Relaxed structures: Pm-3m AuZn(111) on Fm-3m Ag(111)

3 cells of AuZn(111) on 7 of Ag(111), with [11-2] along [2-31]; the film is strained by −0.7% and −0.7% in the plane and +0.9% along its normal. The learned potential PET-MAD placed the film on the substrate, for up to three pairs of terminations. DFT then relaxed up to 6 Å on each side of the interface, with the rest of the substrate held and the rest of the film rigid, and the same atoms of each slab alone.

The interface (35 Ag, 21 Au and 21 Zn atoms), relaxed in r2SCAN+rVV10:
77
Lattice="-1.4434 7.5003 0 -5.7737 -5.0002 0 0 0 35.84" pbc="T T F"
Ag -5.772 -3.334 6.524
Ag -4.329 -0.834 6.524
Ag -1.442 -0.834 6.524
Ag -5.772 1.666 6.524
Ag -2.886 1.666 6.524
Ag -4.329 4.166 6.524
Ag -1.442 4.166 6.524
Ag -4.329 -2.504 8.883
Ag -5.773 -0.004 8.883
Ag -2.886 -0.004 8.883
Ag -4.329 2.496 8.883
Ag -1.442 2.496 8.883
Ag -2.886 4.996 8.883
Ag -1.442 7.497 8.883
Ag -5.774 -1.667 11.233
Ag -2.887 -1.667 11.233
Ag -4.33 0.833 11.233
Ag -1.443 0.833 11.233
Ag -5.774 3.333 11.233
Ag -2.887 3.333 11.233
Ag -1.443 5.834 11.233
Ag -5.772 -3.366 13.602
Ag -4.327 -0.835 13.557
Ag -1.411 -0.819 13.6
Ag -5.797 1.684 13.601
Ag -2.885 1.666 13.576
Ag -4.328 4.168 13.575
Ag -1.437 4.165 13.575
Ag -4.35 -2.49 15.893
Ag -5.753 0.014 15.892
Ag -2.879 -0.027 15.89
Ag -4.317 2.471 15.902
Ag -1.423 2.525 15.9
Ag -2.916 4.999 15.899
Ag -1.444 7.498 16.425
Zn -2.549 1.429 18.02
Zn -4.704 3.984 18.026
Zn -1.414 4.563 18.019
Au -5.838 -2.665 18.386
Au -1.993 -1.23 18.389
Au -5.156 1.38 18.392
Zn -4.328 -0.844 19.554
Zn -7.214 2.497 19.598
Zn -2.888 3.327 19.778
Au -3.911 -3.323 20.562
Au -6.697 0.034 20.553
Au -2.399 0.768 20.554
Zn -4.782 1.687 21.315
Zn -0.527 2.508 21.314
Zn -3.366 5.783 21.312
Au -4.339 -0.835 22.337
Au -0.011 -0.008 22.347
Au -2.896 3.328 22.404
Zn -3.856 -3.339 23.211
Zn -2.412 0.828 23.211
Zn -0.969 4.994 23.211
Au -1.931 -1.673 24.126
Au -4.818 1.661 24.126
Au -0.488 2.494 24.126
Zn -4.338 -0.839 25.08
Zn -0.008 -0.005 25.08
Zn -2.895 3.328 25.08
Au -3.858 -3.342 25.995
Au -2.415 0.825 25.995
Au -0.972 4.992 25.995
Zn -1.934 -1.675 26.742
Zn -4.821 1.659 26.742
Zn -0.491 2.492 26.742
Au -4.336 -0.844 27.902
Au -2.893 3.323 27.902
Au -1.449 7.49 27.902
Zn -2.41 0.825 28.898
Zn -5.297 4.159 28.898
Zn -0.967 4.992 28.898
Au -4.816 1.658 29.308
Au -0.485 2.491 29.308
Au -3.372 5.824 29.308

The strained slab of Pm-3m AuZn(111) alone (21 Au and 21 Zn atoms), relaxed in r2SCAN+rVV10:
42
Lattice="-1.4434 7.5003 0 -5.7737 -5.0002 0 0 0 25.6" pbc="T T F"
Zn -3.872 -3.331 7.166
Zn -2.427 0.835 7.166
Zn -0.985 5.001 7.166
Au -1.942 -1.668 7.719
Au -4.828 1.666 7.712
Au -0.499 2.499 7.722
Zn -4.343 -0.835 8.504
Zn -0.011 -0.004 8.504
Zn -2.901 3.33 8.507
Au -3.863 -3.339 9.796
Au -2.416 0.826 9.796
Au -0.975 4.993 9.796
Zn -4.816 1.658 10.528
Zn -0.486 2.491 10.535
Zn -3.373 5.824 10.533
Au -4.337 -0.839 11.438
Au -2.896 3.326 11.439
Au -1.45 7.493 11.439
Zn -2.412 0.827 12.389
Zn -5.299 4.16 12.389
Zn -0.968 4.994 12.389
Au -4.817 1.66 13.303
Au -0.487 2.494 13.303
Au -3.374 5.827 13.303
Zn -4.338 -0.839 14.258
Zn -0.008 -0.006 14.258
Zn -2.895 3.328 14.258
Au -2.414 0.824 15.173
Au -5.301 4.158 15.173
Au -0.971 4.991 15.173
Zn -4.821 1.658 15.92
Zn -0.49 2.491 15.92
Zn -3.377 5.825 15.92
Au -4.335 -0.844 17.08
Au -2.892 3.323 17.08
Au -1.448 7.49 17.08
Zn -2.41 0.825 18.076
Zn -5.297 4.158 18.076
Zn -0.967 4.992 18.076
Au -4.815 1.657 18.486
Au -0.485 2.49 18.486
Au -3.372 5.824 18.486

The interface (35 Ag, 21 Au and 21 Zn atoms), relaxed in r2SCAN+rVV10:
77
Lattice="-1.4434 7.5003 0 -5.7737 -5.0002 0 0 0 38.4" pbc="T T F"
Ag -5.772 -3.334 7.695
Ag -4.329 -0.834 7.695
Ag -1.442 -0.834 7.695
Ag -5.772 1.666 7.695
Ag -2.886 1.666 7.695
Ag -4.329 4.166 7.695
Ag -1.442 4.166 7.695
Ag -4.329 -2.504 10.054
Ag -5.773 -0.004 10.054
Ag -2.886 -0.004 10.054
Ag -4.329 2.496 10.054
Ag -1.442 2.496 10.054
Ag -2.886 4.996 10.054
Ag -1.442 7.497 10.054
Ag -5.774 -1.667 12.404
Ag -2.887 -1.667 12.404
Ag -4.33 0.833 12.404
Ag -1.443 0.833 12.404
Ag -5.774 3.333 12.404
Ag -2.887 3.333 12.404
Ag -1.443 5.834 12.404
Ag -1.434 -0.812 14.722
Ag -5.759 1.654 14.717
Ag -2.886 1.665 14.746
Ag -1.466 4.166 14.717
Ag -5.756 -3.288 14.793
Ag -4.299 -0.864 14.791
Ag -4.371 4.163 14.792
Ag -5.822 -0.055 16.999
Ag -7.149 2.494 17.006
Ag -2.916 5.073 17.011
Ag -2.838 0.01 17.113
Ag -4.355 2.453 17.099
Ag -1.482 2.545 17.1
Ag -4.339 -2.497 17.677
Au -4.509 0.338 19.334
Au -0.964 0.944 19.331
Au -3.263 3.717 19.333
Zn -6.437 -1.425 19.508
Zn -2.385 -1.235 19.537
Zn -5.69 2.655 19.497
Au -1.458 5.83 20.724
Au -4.363 -2.514 20.829
Au -2.906 1.664 21.187
Zn -4.928 -0.046 21.855
Zn -0.441 0.779 21.861
Zn -3.398 4.256 21.855
Au -2.464 -0.809 22.664
Au -5.287 2.494 22.661
Au -1.016 3.302 22.67
Zn -4.371 -2.504 23.608
Zn -1.485 5.834 23.563
Zn -2.93 1.665 23.769
Au -4.854 -0.001 24.509
Au -0.524 0.833 24.509
Au -3.411 4.166 24.509
Zn -2.449 -0.834 25.424
Zn -5.335 2.5 25.424
Zn -1.005 3.333 25.424
Au -4.368 -2.499 26.382
Au -2.925 1.668 26.382
Au -1.482 5.835 26.382
Zn -4.85 0 27.298
Zn -0.52 0.834 27.298
Zn -3.407 4.167 27.298
Au -2.442 -0.834 28.033
Au -5.329 2.5 28.033
Au -0.998 3.333 28.033
Zn -4.372 -2.503 29.307
Zn -2.928 1.663 29.307
Zn -1.485 5.83 29.307
Au -4.852 -0.003 30.098
Au -0.521 0.831 30.098
Au -3.408 4.164 30.098
Zn -2.447 -0.836 30.696
Zn -5.334 2.498 30.696
Zn -1.004 3.331 30.696

The strained slab of Pm-3m AuZn(111) alone (21 Au and 21 Zn atoms), relaxed in r2SCAN+rVV10:
42
Lattice="-1.4434 7.5003 0 -5.7737 -5.0002 0 0 0 25.6" pbc="T T F"
Au -4.846 -0.003 7.143
Au -0.516 0.831 7.143
Au -3.403 4.164 7.143
Zn -2.44 -0.836 7.544
Zn -5.327 2.497 7.544
Zn -0.997 3.331 7.544
Au -4.363 -2.503 8.541
Au -2.919 1.663 8.541
Au -1.476 5.83 8.541
Zn -4.848 0.001 9.693
Zn -0.518 0.834 9.693
Zn -3.405 4.168 9.693
Au -2.441 -0.832 10.425
Au -5.328 2.501 10.425
Au -0.998 3.335 10.425
Zn -4.372 -2.496 11.367
Zn -2.929 1.671 11.367
Zn -1.486 5.838 11.367
Au -4.851 0.005 12.295
Au -0.521 0.838 12.295
Au -3.408 4.171 12.295
Zn -2.445 -0.829 13.21
Zn -5.332 2.505 13.21
Zn -1.002 3.338 13.21
Au -4.365 -2.494 14.168
Au -2.922 1.673 14.168
Au -1.478 5.84 14.168
Zn -4.847 0.005 15.083
Zn -0.517 0.839 15.083
Zn -3.404 4.172 15.083
Au -2.438 -0.829 15.818
Au -5.325 2.505 15.818
Au -0.995 3.338 15.818
Zn -4.369 -2.498 17.093
Zn -2.925 1.669 17.093
Zn -1.482 5.835 17.093
Au -4.849 0.002 17.883
Au -0.518 0.836 17.883
Au -3.405 4.169 17.883
Zn -2.444 -0.831 18.481
Zn -5.331 2.503 18.481
Zn -1.001 3.336 18.481
